Relaxed surfaces of SiMgAg2Te4 (I-42m)

Miller indices refer to the conventional cell with roughly a = 6.3 Å, c = 12.5 Å. A slab's termination, or an adsorbate's site, needn't be the most stable one. Unless it was free, the lattice is the bulk crystal's, which may come from another functional.

A (001) slab (4 Ag, 2 Mg, 2 Si and 8 Te atoms), relaxed in r2SCAN+rVV10:
16
Lattice="6.2724 0 0 0 6.2724 0 0 0 26.9329" pbc="T T F"
Ag 0 3.136 8.545
Te 4.616 1.147 8.778
Te 1.656 5.125 8.778
Si 0 0 10.344
Mg 3.136 3.136 10.276
Te 1.35 1.539 11.848
Te 4.923 4.733 11.848
Ag 3.136 0 13.217
Ag 0 3.136 13.716
Te 4.486 1.597 15.085
Te 1.787 4.675 15.085
Si 3.136 3.136 16.589
Mg 0 0 16.657
Te 1.48 1.989 18.155
Te 4.792 4.284 18.155
Ag 3.136 0 18.388

A (101) slab (12 Ag, 6 Mg, 6 Si and 24 Te atoms), relaxed in r2SCAN+rVV10 with the first 26 atoms held:
48
Lattice="7.6772 0 0 -2.5526 11.4503 0 0 0 31.2273" pbc="T T F"
Ag 1.276 2.865 11.407
Ag 3.839 8.59 11.407
Te 0.052 5.27 11.968
Te 2.614 10.995 11.968
Mg 5.115 4.583 12.809
Mg 0 10.308 12.809
Te 1.323 1.265 13.651
Te 3.885 6.99 13.651
Ag 6.391 0.576 14.211
Ag 1.276 6.301 14.211
Te 4.96 2.795 14.999
Te -0.155 8.52 14.999
Si 2.553 2.294 15.614
Si 5.115 8.019 15.614
Te 1.323 4.423 16.228
Te 3.885 10.148 16.228
Ag 6.391 4.012 17.016
Ag 1.276 9.737 17.016
Te 2.605 0.691 17.577
Te 5.167 6.416 17.577
Mg 7.668 0.004 18.418
Mg 2.553 5.729 18.418
Te 6.438 2.412 19.26
Te 1.323 8.137 19.26
Ag 3.829 1.722 19.821
Ag -1.286 7.447 19.821
Te -0.817 6.056 7.765
Te 4.06 0.391 7.955
Ag 4.713 5.247 9.063
Te -0.157 1.891 9.227
Ag -0.912 11.352 9.232
Te 2.593 7.165 9.316
Mg 1.544 9.661 9.559
Si 0.149 6.713 9.887
Si 5.249 1.275 9.988
Te -1.101 8.962 10.624
Te 3.888 3.3 10.696
Te 2.28 4.001 20.601
Te 5.024 9.719 20.579
Si 2.585 9.424 21.239
Si -0.159 3.316 21.356
Mg 1.032 6.584 21.646
Te 4.032 0.046 22.006
Te 6.299 5.474 21.964
Ag 1.34 0.072 22.051
Ag 3.621 5.761 22.194
Te 2.621 8.013 23.337
Te -0.006 2.01 23.367

A (213) slab (10 Ag, 5 Mg, 5 Si and 20 Te atoms), relaxed in r2SCAN+rVV10 with the first 15 atoms held:
40
Lattice="7.6772 0 0 2.5623 13.7894 0 0 0 25.6722" pbc="T T F"
Si 5.115 11.889 10.904
Te 5.167 2.664 11.02
Ag 6.391 0.239 11.486
Te 1.323 4.92 11.858
Mg 2.553 2.379 12.068
Te 4.96 6.867 12.467
Ag 6.391 4.519 12.65
Te 9 8.854 12.928
Si 2.553 6.658 13.232
Te 5.167 11.223 13.349
Ag 6.391 8.798 13.815
Te 9 13.479 14.186
Mg 2.553 10.938 14.397
Te 2.397 1.637 14.796
Ag 6.391 13.078 14.979
Te 4.11 2.053 7.041
Te 7.501 4.069 7.82
Te 7.643 8.215 8.205
Ag 1.657 2.175 8.292
Te 3.84 5.865 8.352
Si 5.147 3.767 8.597
Mg 4.125 0.545 9.277
Ag 1.158 6.062 9.321
Te 3.886 10.326 9.384
Mg 5.334 7.87 9.611
Ag 9.223 9.067 10.184
Te 7.543 11.91 10.168
Te 1.368 0.37 10.479
Mg 7.434 6.175 14.726
Te 6.454 3.657 15.376
Ag 3.802 3.788 15.478
Si 7.663 1.414 15.641
Te 2.414 6.079 15.661
Ag 3.831 8.375 16.255
Si 7.359 10.017 16.315
Te 6.375 7.739 16.811
Te 2.152 10.288 17.059
Ag 3.808 12.553 17.36
Te 6.398 11.93 17.544
Te 7.546 0.964 18.015

A (323) slab (14 Ag, 7 Mg, 7 Si and 28 Te atoms), relaxed in r2SCAN+rVV10 with the first 19 atoms held:
56
Lattice="11.7314 0 0 -5.0178 13.0858 0 0 0 25.3853" pbc="T T F"
Ag 5.866 2.255 10.958
Te 2.413 6.065 11.15
Si 1.677 3.649 11.36
Te -1.772 7.698 11.7
Ag 9.219 5.044 11.761
Te 6.038 9.08 12.018
Mg 5.03 6.439 12.163
Te 1.717 10.418 12.178
Ag 0.842 7.833 12.564
Te -2.611 11.644 12.756
Si -3.347 9.228 12.966
Te 9.953 0.191 13.306
Ag 4.195 10.623 13.367
Te 6.032 1.573 13.624
Te 1.711 2.911 13.784
Mg 0.006 12.017 13.769
Ag 0.835 0.326 14.17
Te 9.114 4.136 14.362
Si 8.378 1.721 14.572
Te -0.173 7.288 6.913
Te 4.39 6.125 7.022
Te 7.924 8.325 7.554
Ag 2.052 7.174 8.522
Te 3.178 9.741 8.475
Ag -0.349 5.299 8.572
Si 6.108 7.042 8.57
Te -0.548 11.284 8.698
Te 6.58 12.136 8.761
Mg -1.345 8.619 9.016
Mg 4.099 4.517 9.193
Ag 5.912 9.501 9.165
Te 7.505 0.644 9.41
Si 1.731 11.338 9.792
Te 3.158 2.089 10.043
Ag -2.799 12.122 10.046
Te 6.688 5.167 10.295
Mg 10.109 0.605 10.419
Te -0.674 3.412 10.394
Te 4.641 5.796 14.834
Ag 4.262 3.093 15.115
Ag 7.296 6.006 15.052
Te 0.805 7.068 15.224
Mg 0.017 4.416 15.393
Te 8.29 8.548 15.374
Mg 6.225 10.452 15.516
Ag -0.766 9.173 15.801
Te 3.673 9.628 15.981
Si -2.659 13.036 16.242
Te -0.432 11.743 16.523
Si 3.094 7.099 16.561
Ag 2.481 11.928 16.599
Te 8.161 1.392 17.027
Ag 10.856 1.323 17.253
Te 3.179 2.06 17.438
Te -4.543 12.043 17.561
Te 0.785 3.381 17.886

A (101) slab (12 Ag, 6 Mg, 6 Si and 24 Te atoms), relaxed in r2SCAN+rVV10:
48
Lattice="6.2724 0 0 0 14.0148 0 0 0 31.2273" pbc="T T F"
Te 1.018 10.239 7.766
Te 4.373 3.412 8.043
Te 4.754 12.904 8.942
Ag 2.95 9.186 9.167
Te 1.99 6.288 9.303
Ag 5.697 1.353 9.362
Mg 0.067 4.354 9.668
Si 0.028 11.129 9.821
Si 3.144 4.182 10.077
Te 1.69 2.151 10.78
Te 4.937 9.208 10.895
Ag 3.476 13.892 11.109
Ag 0.18 6.919 11.289
Te 1.485 12.005 11.764
Te 4.688 4.837 12.048
Mg 3.125 9.989 12.857
Mg 0.037 2.676 13.023
Te 4.561 0.599 13.593
Te 1.471 7.806 13.641
Ag 0.026 12.461 14.016
Ag 3.178 5.782 14.284
Te 1.866 3.425 14.993
Te 4.805 10.432 15.129
Si 3.176 1.326 15.595
Si 0.04 8.467 15.632
Te 1.669 13.376 16.098
Te 5.002 6.368 16.234
Ag 0.042 4.012 16.944
Ag 3.162 11.347 17.211
Te 4.607 1.987 17.587
Te 1.425 9.194 17.634
Mg 3.173 7.117 18.205
Mg 6.261 13.819 18.37
Te 1.552 4.956 19.18
Te 4.621 11.803 19.463
Ag 3.316 2.874 19.938
Ag 0.34 9.917 20.119
Te 1.801 0.586 20.333
Te 4.826 7.643 20.448
Si 0.008 5.611 21.151
Si 3.164 12.679 21.406
Mg 3.204 5.439 21.559
Te 5.126 3.506 21.924
Ag 2.56 8.44 21.866
Ag 6.086 0.608 22.06
Te 1.617 10.904 22.286
Te 1.237 6.382 23.184
Te 4.154 13.569 23.461

A (211) slab (8 Ag, 4 Mg, 4 Si and 16 Te atoms), relaxed in r2SCAN+rVV10 with the first 12 atoms held:
32
Lattice="7.6772 0 0 -0.0097 11.7313 0 0 0 26.1967" pbc="T T F"
Si 5.115 1.675 11.306
Te 2.708 2.409 11.606
Ag 3.829 9.216 11.99
Te 1.22 9.954 12.485
Mg 2.553 5.026 12.675
Te 7.616 6.032 13.085
Ag 1.276 0.836 13.359
Te 6.344 1.71 13.522
Si 7.668 8.378 14.043
Te 5.261 9.112 14.343
Ag 6.391 4.188 14.728
Te 3.782 4.926 15.223
Te 2.341 4.99 7.213
Si 2.287 7.392 8.361
Te 7.352 7.554 8.624
Mg 4.467 4.86 8.851
Ag 1.648 3.553 9.378
Te 6.462 3.138 9.704
Te 4.8 11.175 10.159
Mg 6.992 9.513 10.484
Ag 6.437 5.877 10.6
Te 3.585 6.742 10.769
Mg 5.031 11.71 15.303
Ag 3.281 7.639 15.595
Te 2.387 0.793 15.757
Te 0.845 8.541 16.402
Si 2.67 3.136 16.639
Ag 0.19 11.255 16.841
Te 0.528 4.265 17.187
Ag 6.723 2.106 17.381
Te 5.422 11.649 18.116
Te 4.201 2.57 18.653

A (314) slab (14 Ag, 7 Mg, 7 Si and 28 Te atoms), relaxed in r2SCAN+rVV10 with the first 20 atoms held:
56
Lattice="7.6772 0 0 -2.5526 19.1615 0 0 0 26.0281" pbc="T T F"
Si 0 8.213 11.286
Te -1.229 10.429 11.251
Mg 2.562 17.794 11.286
Te 3.885 1.18 11.387
Te 2.614 12.73 11.957
Ag 1.276 0.685 12.124
Ag 3.839 10.266 12.124
Te -0.155 3.038 12.228
Te 3.885 4.954 12.927
Si 5.115 2.738 12.962
Mg 0 12.319 12.962
Te -1.229 14.867 13.062
Te 0.052 7.255 13.633
Ag 1.276 4.792 13.8
Ag 3.839 14.372 13.8
Te 2.407 16.725 13.904
Mg 5.115 6.845 14.638
Si 0 16.426 14.638
Te -1.229 18.642 14.603
Te 3.885 9.393 14.738
Te 2.639 0.157 7.679
Te 1.543 12.413 7.873
Te 6.599 2.266 7.998
Te 2.594 4.711 8.192
Si 0.514 0.534 8.664
Te 4.98 14.158 8.66
Ag 3.894 2.445 8.844
Ag -0.852 12.298 9.222
Te 1.465 16.131 9.357
Mg 0.271 4.306 9.518
Te 6.481 6.787 9.63
Si 2.665 13.932 9.568
Mg 1.6 10.796 10.011
Ag 4.068 5.588 10.229
Ag -1.02 15.534 10.35
Te 5.2 18.024 10.449
Te 2.438 8.291 10.6
Mg 2.388 2.161 14.46
Te 5.07 1.708 15.263
Te -0.119 10.945 15.46
Ag 1.39 8.459 15.798
Ag 3.841 18.214 15.786
Ag 6.22 3.976 16.204
Te 3.929 13.211 16.311
Si 5.15 10.925 16.42
Ag 1.225 13.055 16.39
Te 1.233 3.942 16.556
Si 2.262 6.231 16.905
Te 0.004 15.438 16.969
Te 4.767 5.984 17.293
Mg 4.883 15.653 17.339
Ag 1.995 16.974 17.761
Ag 6.372 8.121 17.977
Te 1.315 7.789 18.526
Te 4.269 17.978 18.517
Te 5.093 10.358 18.763

A (314) slab (14 Ag, 7 Mg, 7 Si and 28 Te atoms), relaxed in r2SCAN+rVV10 with the first 20 atoms held:
56
Lattice="7.6772 0 0 -2.5526 19.1615 0 0 0 26.0281" pbc="T T F"
Si 0 8.213 11.286
Te -1.229 10.429 11.251
Mg 2.562 17.794 11.286
Te 3.885 1.18 11.387
Te 2.614 12.73 11.957
Ag 1.276 0.685 12.124
Ag 3.839 10.266 12.124
Te -0.155 3.038 12.228
Te 3.885 4.954 12.927
Si 5.115 2.738 12.962
Mg 0 12.319 12.962
Te -1.229 14.867 13.062
Te 0.052 7.255 13.633
Ag 1.276 4.792 13.8
Ag 3.839 14.372 13.8
Te 2.407 16.725 13.904
Mg 5.115 6.845 14.638
Si 0 16.426 14.638
Te -1.229 18.642 14.603
Te 3.885 9.393 14.738
Te 2.642 0.236 7.697
Te 1.54 12.412 7.876
Te 6.596 2.297 7.994
Te 2.566 4.733 8.182
Si 0.506 0.57 8.683
Te 4.977 14.163 8.659
Ag 3.913 2.513 8.89
Ag -0.858 12.3 9.223
Te 1.465 16.129 9.361
Mg 0.25 4.326 9.546
Te 6.473 6.802 9.613
Si 2.664 13.929 9.57
Mg 1.598 10.791 10.013
Ag 4.09 5.53 10.221
Ag -1.019 15.53 10.354
Te 5.202 18.028 10.435
Te 2.438 8.285 10.594
Mg 2.399 2.154 14.503
Te 5.09 1.707 15.261
Te -0.113 10.945 15.453
Ag 1.402 8.457 15.803
Ag 3.844 18.212 15.787
Ag 6.249 3.977 16.197
Te 3.931 13.212 16.312
Si 5.159 10.926 16.414
Ag 1.228 13.056 16.382
Te 1.26 3.907 16.56
Si 2.295 6.214 16.862
Te 0.006 15.438 16.968
Te 4.803 5.981 17.29
Mg 4.884 15.647 17.348
Ag 1.999 16.972 17.76
Ag 6.421 8.127 17.948
Te 1.348 7.738 18.525
Te 4.271 17.976 18.517
Te 5.115 10.346 18.752

A (111) slab (10 Ag, 5 Mg, 5 Si and 20 Te atoms), relaxed in r2SCAN+rVV10 with the first 15 atoms held:
40
Lattice="8.8705 0 0 -4.4352 13.2945 0 0 0 24.3101" pbc="T T F"
Te 4.435 0.62 10.465
Ag 2.218 2.214 10.838
Ag 6.653 2.214 10.838
Te -2.038 10.395 11.381
Te 2.038 10.395 11.381
Si 0 11.815 11.884
Mg 4.435 11.815 11.884
Te 4.435 6.647 12.217
Te 0 6.528 12.555
Ag -2.218 8.121 12.929
Ag 2.218 8.121 12.929
Te 2.038 3.008 13.472
Te 6.832 3.008 13.472
Si 0 4.428 13.974
Mg 4.435 4.428 13.974
Te -2.394 11.832 6.976
Te 2.394 11.832 6.976
Te 0 8.378 8.033
Si 4.435 12.461 8.136
Te 4.435 7.791 8.176
Ag -2.424 9.558 8.69
Ag 2.424 9.558 8.69
Mg 0 11.457 8.669
Te 2.372 4.495 9.175
Te 6.498 4.495 9.175
Mg 0 6.085 9.689
Si 4.435 5.832 9.781
Te 0 0.662 10.111
Ag 2.158 0.512 14.435
Ag 6.713 0.512 14.435
Mg 0 9.459 14.416
Te 0 12.298 14.373
Te 4.435 12.206 14.65
Te -2.358 8.708 15.713
Te 2.358 8.708 15.713
Si 4.435 10.158 16.19
Ag 2.665 6.072 16.255
Ag 6.205 6.072 16.255
Te 0 5.059 16.374
Te 4.435 4.165 16.721

A (111) slab (10 Ag, 5 Mg, 5 Si and 20 Te atoms), relaxed in r2SCAN+rVV10 with the first 15 atoms held:
40
Lattice="8.8705 0 0 -4.4352 13.2945 0 0 0 24.3101" pbc="T T F"
Te 4.435 0.62 10.465
Ag 2.218 2.214 10.838
Ag 6.653 2.214 10.838
Te -2.038 10.395 11.381
Te 2.038 10.395 11.381
Si 0 11.815 11.884
Mg 4.435 11.815 11.884
Te 4.435 6.647 12.217
Te 0 6.528 12.555
Ag -2.218 8.121 12.929
Ag 2.218 8.121 12.929
Te 2.038 3.008 13.472
Te 6.832 3.008 13.472
Si 0 4.428 13.974
Mg 4.435 4.428 13.974
Te -2.393 11.817 6.97
Te 2.393 11.817 6.97
Te 0 8.383 7.998
Si 4.435 12.447 8.122
Te 4.435 7.792 8.157
Ag -2.415 9.55 8.706
Ag 2.415 9.55 8.706
Mg 0 11.441 8.656
Te 2.364 4.51 9.196
Te 6.506 4.51 9.196
Mg 0 6.12 9.663
Si 4.435 5.851 9.762
Te 0 0.652 10.095
Ag 2.142 0.41 14.1
Ag 6.729 0.41 14.1
Mg 0 9.38 14.367
Si 4.435 9.644 14.372
Te 0 12.266 14.357
Te 4.435 12.218 14.722
Te -2.391 8.919 15.796
Te 2.391 8.919 15.796
Ag 2.588 6.234 16.104
Ag 6.282 6.234 16.104
Te 0 5.083 16.361
Te 4.435 4.41 16.702

A (323) slab (14 Ag, 7 Mg, 7 Si and 28 Te atoms), relaxed in r2SCAN+rVV10 with the first 22 atoms held:
56
Lattice="11.7314 0 0 -5.0178 13.0858 0 0 0 26.1883" pbc="T T F"
Ag 5.866 2.255 10.958
Te 2.413 6.065 11.15
Si 1.677 3.649 11.36
Te -1.772 7.698 11.7
Ag 9.219 5.044 11.761
Te 6.038 9.08 12.018
Mg 5.03 6.439 12.163
Te 1.717 10.418 12.178
Ag 0.842 7.833 12.564
Te -2.611 11.644 12.756
Si -3.347 9.228 12.966
Te 9.953 0.191 13.306
Ag 4.195 10.623 13.367
Te 6.032 1.573 13.624
Te 1.711 2.911 13.784
Mg 0.006 12.017 13.769
Ag 0.835 0.326 14.17
Te 9.114 4.136 14.362
Si 8.378 1.721 14.572
Te 4.929 5.77 14.912
Ag 4.189 3.115 14.973
Te 1.008 7.151 15.23
Te 4.593 5.402 7.127
Te 7.769 8.068 7.738
Te 3.295 9.909 8.33
Si 6.247 6.333 8.571
Te -0.446 11.205 8.609
Ag 3.776 7.305 8.959
Te 6.919 12.15 8.968
Ag 5.892 9.588 9.223
Te 7.605 0.61 9.54
Mg -2.552 9.641 9.667
Si 1.791 11.315 9.8
Te 3.243 2.227 10.004
Ag -2.341 12.628 10.1
Te -0.61 3.52 10.306
Mg 10.313 0.768 10.457
Te 6.75 4.925 10.602
Mg 6.474 10.879 15.188
Ag 7.562 6.136 15.294
Mg 0.003 4.496 15.482
Te 8.318 8.737 15.46
Ag -0.746 9.011 15.934
Te 4.107 9.706 16.129
Si 3.339 7.262 16.244
Mg 5.841 1.183 16.526
Te -0.248 11.614 16.558
Ag 2.487 11.771 16.687
Te -4.248 12.817 16.948
Te 8.545 1.211 17.028
Ag -0.161 2.157 17.509
Te 3.836 2.371 17.847
Ag 1.879 4.279 18.006
Te -0.766 4.632 18.144
Si -1.951 12.962 18.185
Te 3.287 6.59 18.577

A (112) slab (6 Ag, 3 Mg, 3 Si and 12 Te atoms), relaxed in r2SCAN+rVV10 with the first 12 atoms held:
24
Lattice="7.6772 0 0 0 8.8705 0 0 0 25.0445" pbc="T T F"
Te 5.167 4.435 10.604
Te 1.323 2.038 10.82
Te 1.323 6.832 10.82
Te 4.96 0 10.897
Si 2.553 0 11.69
Ag 6.391 2.218 11.69
Mg 2.553 4.435 11.69
Ag 6.391 6.653 11.69
Te 2.605 0 14.224
Te 6.438 2.397 14.44
Te 6.438 6.473 14.44
Te 2.397 4.435 14.517
Te 4.172 2.452 6.928
Te 4.172 6.419 6.928
Te 7.633 4.435 7.052
Si 5.336 4.435 8.067
Mg 4.504 0 8.193
Ag 1.807 2.853 8.253
Ag 1.807 6.018 8.253
Mg 7.622 0 14.816
Ag 3.847 2.27 14.913
Ag 3.847 6.601 14.913
Si 0.023 4.435 15.555
Te 0 4.435 17.886

A (102) slab (10 Ag, 5 Mg, 5 Si and 20 Te atoms), relaxed in r2SCAN+rVV10:
40
Lattice="6.2724 0 0 0 17.7325 0 0 0 23.5309" pbc="T T F"
Te 1.55 4.449 6.639
Te 1.775 13.104 6.992
Te 1.57 9.077 7.342
Te 1.305 17.73 7.432
Mg 2.698 2.407 7.954
Ag 2.552 6.555 7.962
Si 2.696 11.128 8.078
Ag 2.671 15.446 8.067
Ag 0.61 4.523 9.178
Ag 0.469 13.436 9.392
Te 4.704 11.29 9.493
Si 6.265 0.029 9.554
Te 5.048 2.25 9.553
Mg 6.2 8.797 9.646
Te 4.939 15.586 9.56
Te 4.69 6.463 9.674
Te 1.545 0.105 11.603
Ag 3.275 2.316 11.637
Te 1.749 4.606 11.713
Si 3.277 6.648 11.765
Te 1.749 8.69 11.818
Mg 3.176 15.514 11.765
Ag 3.275 10.979 11.894
Te 1.545 13.191 11.928
Mg 6.2 4.498 13.885
Te 4.69 6.832 13.857
Te 4.704 2.005 14.038
Te 5.048 11.045 13.978
Si 6.265 13.266 13.977
Te 4.939 15.442 13.971
Ag 0.469 17.592 14.139
Ag 0.61 8.773 14.353
Si 2.696 2.167 15.453
Ag 2.671 15.582 15.464
Ag 2.552 6.74 15.569
Mg 2.698 10.889 15.577
Te 1.305 13.298 16.099
Te 1.57 4.218 16.189
Te 1.775 0.191 16.539
Te 1.55 8.846 16.892

A (321) slab (12 Ag, 6 Mg, 6 Si and 24 Te atoms), relaxed in r2SCAN+rVV10 with the first 21 atoms held:
48
Lattice="7.6772 0 0 2.5429 18.6365 0 0 0 26.064" pbc="T T F"
Te 5.063 0 10.905
Ag 3.829 10.021 11.077
Si 5.115 2.461 11.508
Te 8.897 10.823 11.458
Te 2.708 3.231 11.697
Ag 8.944 13.537 11.939
Te 6.335 14.425 11.971
Mg 2.553 5.977 12.369
Te 7.616 7.032 12.628
Ag 6.382 17.053 12.8
Si 7.668 9.493 13.231
Te 3.772 17.856 13.181
Te 5.261 10.264 13.42
Ag 1.276 1.933 13.662
Te 6.344 2.821 13.695
Mg 5.105 13.009 14.092
Te 2.491 14.064 14.351
Ag 6.391 5.449 14.523
Te 3.782 6.252 14.905
Si 2.543 16.525 14.954
Te 7.813 17.296 15.143
Te 2.492 5.218 7.074
Si 2.124 7.721 7.789
Te 7.081 7.821 8.005
Mg 4.843 5.715 8.463
Te 4.867 11.65 8.95
Ag 1.551 4.1 9.36
Te 6.373 3.521 9.533
Te 2.567 14.778 9.694
Mg 6.71 9.729 9.996
Ag 7.098 6.116 10.159
Te 3.456 7.454 10.179
Si 4.65 13.636 10.334
Mg 9.679 16.927 11.408
Ag 3.317 8.95 14.827
Te 8.575 9.863 15.504
Ag 8.147 12.624 15.502
Mg 5.04 1.36 15.723
Te 2.384 2.222 16.046
Ag 5.828 15.836 16.381
Si 2.656 4.677 16.557
Te 5.822 13.18 16.685
Te 8.181 5.873 16.909
Te 3.48 17.062 17.205
Ag 0.171 1.135 17.281
Ag 6.703 3.781 17.475
Te 5.434 1.706 18.501
Te 4.165 4.431 18.635
